Relaxed structures: Fm-3m Au(111) on P21/c Sr2B2O5(001)

11 cells of Au(111) on 2 of Sr2B2O5(001), with [2-31] along [100]; the film is strained by +3.9% and −1.6% in the plane and −1.6% along its normal. The learned potential PET-MAD placed the film on the substrate, for up to three pairs of terminations. DFT then relaxed up to 6 Å on each side of the interface, with the rest of the substrate held and the rest of the film rigid, and the same atoms of each slab alone.

The interface (Au55B32O80Sr32), relaxed in r2SCAN+rVV10:
199
Lattice="0 7.7226 0 -10.6707 0 0 0 0 48" pbc="T T F"
O -6.015 6.994 7.19
O -0.68 6.994 7.19
Sr -7.571 1.355 7.453
Sr -2.236 1.355 7.453
O -9.163 3.147 7.473
O -3.828 3.147 7.473
O -6.235 3.324 7.648
O -0.899 3.324 7.648
Sr -7.756 5.225 7.705
Sr -2.421 5.225 7.705
B -10.313 3.571 8.037
B -4.978 3.571 8.037
B -10.531 7.442 8.16
B -5.195 7.442 8.16
O -9.176 7.328 8.281
O -3.84 7.328 8.281
O -5.945 0.465 9.167
O -0.61 0.465 9.167
O -10.067 4.434 9.189
O -4.731 4.434 9.189
O -6.892 5.241 10.022
O -1.557 5.241 10.022
B -5.539 5.141 10.14
B -0.204 5.141 10.14
B -5.726 1.266 10.311
B -0.39 1.266 10.311
Sr -8.262 7.31 10.734
Sr -2.927 7.31 10.734
O -9.854 1.459 10.881
O -4.519 1.459 10.881
O -6.878 1.725 10.873
O -1.542 1.725 10.873
Sr -8.479 3.531 11.075
Sr -3.144 3.531 11.075
O -10.134 5.647 11.167
O -4.799 5.647 11.167
O -7.495 7.284 13.091
O -2.16 7.284 13.091
Sr -5.817 1.72 13.183
Sr -0.482 1.72 13.183
O -7.184 3.795 13.338
O -1.849 3.795 13.338
O -9.539 3.505 13.415
O -4.203 3.505 13.415
Sr -5.576 5.646 13.519
Sr -0.241 5.646 13.519
B -8.374 3.959 13.955
B -3.039 3.959 13.955
B -8.251 0.102 14.087
B -2.915 0.102 14.087
O -9.598 0.01 14.225
O -4.263 0.01 14.225
O -7.451 0.867 15.009
O -2.116 0.867 15.009
O -8.555 4.722 15.141
O -3.22 4.722 15.141
O -6.408 5.579 15.925
O -1.073 5.579 15.925
B -7.755 5.487 16.063
B -2.42 5.487 16.063
B -7.631 1.631 16.196
B -2.296 1.631 16.196
Sr -10.429 7.666 16.632
Sr -5.094 7.666 16.632
O -6.467 2.085 16.735
O -1.132 2.085 16.735
O -8.822 1.794 16.812
O -3.486 1.794 16.812
Sr -10.189 3.87 16.967
Sr -4.854 3.87 16.967
O -8.511 6.029 17.059
O -3.176 6.029 17.059
O -5.843 7.639 18.993
O -0.508 7.639 18.993
Sr -7.521 2.075 19.084
Sr -2.186 2.075 19.084
O -6.154 4.151 19.239
O -0.819 4.151 19.239
O -9.135 3.86 19.316
O -3.8 3.86 19.316
Sr -7.762 6.001 19.42
Sr -2.426 6.001 19.42
B -10.299 4.314 19.856
B -4.964 4.314 19.856
B -10.423 0.458 19.988
B -5.088 0.458 19.988
O -9.076 0.366 20.126
O -3.74 0.366 20.126
O -5.887 1.223 20.911
O -0.552 1.223 20.911
O -10.119 5.078 21.042
O -4.783 5.078 21.042
O -6.93 5.935 21.827
O -1.595 5.935 21.827
B -5.583 5.843 21.965
B -0.248 5.843 21.965
B -5.707 1.986 22.097
B -0.371 1.986 22.097
Sr -8.244 0.299 22.533
Sr -2.909 0.299 22.533
O -6.871 2.441 22.637
O -1.536 2.441 22.637
O -9.852 2.15 22.714
O -4.517 2.15 22.714
Sr -8.485 4.225 22.869
Sr -3.149 4.225 22.869
O -10.163 6.384 22.96
O -4.827 6.384 22.96
O -2.147 0.238 24.85
O -7.476 0.328 24.907
Sr -5.806 2.402 24.978
Sr -0.485 2.425 25.005
O -9.556 4.231 25.192
O -4.225 4.22 25.168
O -7.194 4.468 25.208
O -1.866 4.494 25.171
Sr -5.61 6.35 25.298
Sr -0.255 6.364 25.325
B -3.077 4.68 25.735
B -8.406 4.678 25.764
B -2.9 0.74 25.87
B -8.224 0.831 25.933
O -4.252 0.652 25.99
O -9.574 0.728 26.05
O -2.098 1.441 26.824
O -7.41 1.546 26.893
O -8.628 5.501 26.902
O -3.308 5.479 26.883
O -6.489 6.324 27.703
O -1.192 6.321 27.739
B -7.839 6.274 27.847
B -2.402 2.393 27.878
B -2.522 6.142 27.889
B -7.743 2.296 28.082
O -3.68 2.602 28.222
Sr -5.126 0.649 28.375
Sr -10.573 0.739 28.382
O -9.008 2.586 28.379
O -1.276 2.915 28.402
Sr -5.011 4.527 28.576
Sr -10.284 4.604 28.604
O -6.63 2.638 28.806
O -8.62 6.838 28.798
O -3.337 6.537 28.918
Au -6.93 2.696 31.242
Au -7.921 7.56 31.244
Au -3.034 6.212 31.253
Au -2.053 1.286 31.407
Au -9.849 1.965 31.414
Au -3.996 3.357 31.444
Au -1.123 4.076 31.432
Au -0.16 6.871 31.396
Au -4.984 0.586 31.505
Au -8.869 4.781 31.489
Au -5.969 5.51 31.461
Au -9.556 0.266 33.718
Au -6.707 0.962 33.681
Au -8.558 3.07 33.718
Au -5.717 3.741 33.719
Au -2.775 4.524 33.719
Au -1.823 7.273 33.711
Au -3.714 1.693 33.768
Au -0.823 2.378 33.765
Au -10.528 5.188 33.763
Au -7.605 5.921 33.76
Au -4.687 6.592 33.751
Au -0.522 0.659 36.044
Au -8.283 1.361 36.044
Au -5.373 2.063 36.044
Au -2.463 2.765 36.044
Au -10.223 3.468 36.044
Au -7.313 4.17 36.044
Au -4.403 4.872 36.044
Au -1.493 5.574 36.044
Au -9.253 6.276 36.044
Au -6.343 6.978 36.044
Au -3.433 7.68 36.044
Au -5.062 0.417 38.37
Au -2.152 1.119 38.37
Au -9.913 1.821 38.37
Au -7.003 2.523 38.37
Au -4.092 3.225 38.37
Au -1.182 3.928 38.37
Au -8.943 4.63 38.37
Au -6.033 5.332 38.37
Au -3.122 6.034 38.37
Au -0.212 6.736 38.37
Au -7.973 7.438 38.37
Au -9.602 0.169 40.75
Au -6.692 0.871 40.75
Au -3.782 1.573 40.75
Au -0.872 2.275 40.75
Au -8.632 2.977 40.75
Au -5.722 3.679 40.75
Au -2.812 4.381 40.75
Au -10.572 5.083 40.75
Au -7.662 5.785 40.75
Au -4.752 6.487 40.75
Au -1.842 7.189 40.75

The strained slab of Fm-3m Au(111) alone (Au55), relaxed in r2SCAN+rVV10:
55
Lattice="0 7.7226 0 -10.6707 0 0 0 0 23.04" pbc="T T F"
Au -5.012 0.602 6.858
Au -2.1 1.305 6.857
Au -9.861 2.007 6.856
Au -6.952 2.707 6.857
Au -4.042 3.411 6.858
Au -1.133 4.111 6.857
Au -8.891 4.814 6.857
Au -5.981 5.517 6.858
Au -3.07 6.22 6.857
Au -0.162 6.919 6.856
Au -7.924 7.621 6.857
Au -9.571 0.324 9.206
Au -6.661 1.025 9.206
Au -3.749 1.728 9.206
Au -0.839 2.43 9.206
Au -8.601 3.132 9.206
Au -5.691 3.833 9.206
Au -2.78 4.537 9.206
Au -10.54 5.238 9.206
Au -7.63 5.94 9.206
Au -4.72 6.642 9.206
Au -1.809 7.345 9.207
Au -3.451 0.039 11.52
Au -0.541 0.741 11.52
Au -8.301 1.443 11.52
Au -5.391 2.145 11.52
Au -2.481 2.847 11.52
Au -10.241 3.55 11.52
Au -7.331 4.252 11.52
Au -4.421 4.954 11.52
Au -1.511 5.656 11.52
Au -9.271 6.358 11.52
Au -6.361 7.06 11.52
Au -5.081 0.499 13.847
Au -2.171 1.201 13.847
Au -9.931 1.903 13.847
Au -7.021 2.605 13.847
Au -4.111 3.307 13.847
Au -1.201 4.009 13.847
Au -8.961 4.711 13.847
Au -6.051 5.413 13.847
Au -3.141 6.115 13.847
Au -0.231 6.818 13.847
Au -7.991 7.52 13.847
Au -9.62 0.251 16.227
Au -6.71 0.953 16.227
Au -3.8 1.655 16.227
Au -0.89 2.357 16.227
Au -8.65 3.059 16.227
Au -5.74 3.761 16.227
Au -2.83 4.463 16.227
Au -10.591 5.165 16.227
Au -7.68 5.867 16.227
Au -4.77 6.569 16.227
Au -1.86 7.271 16.227
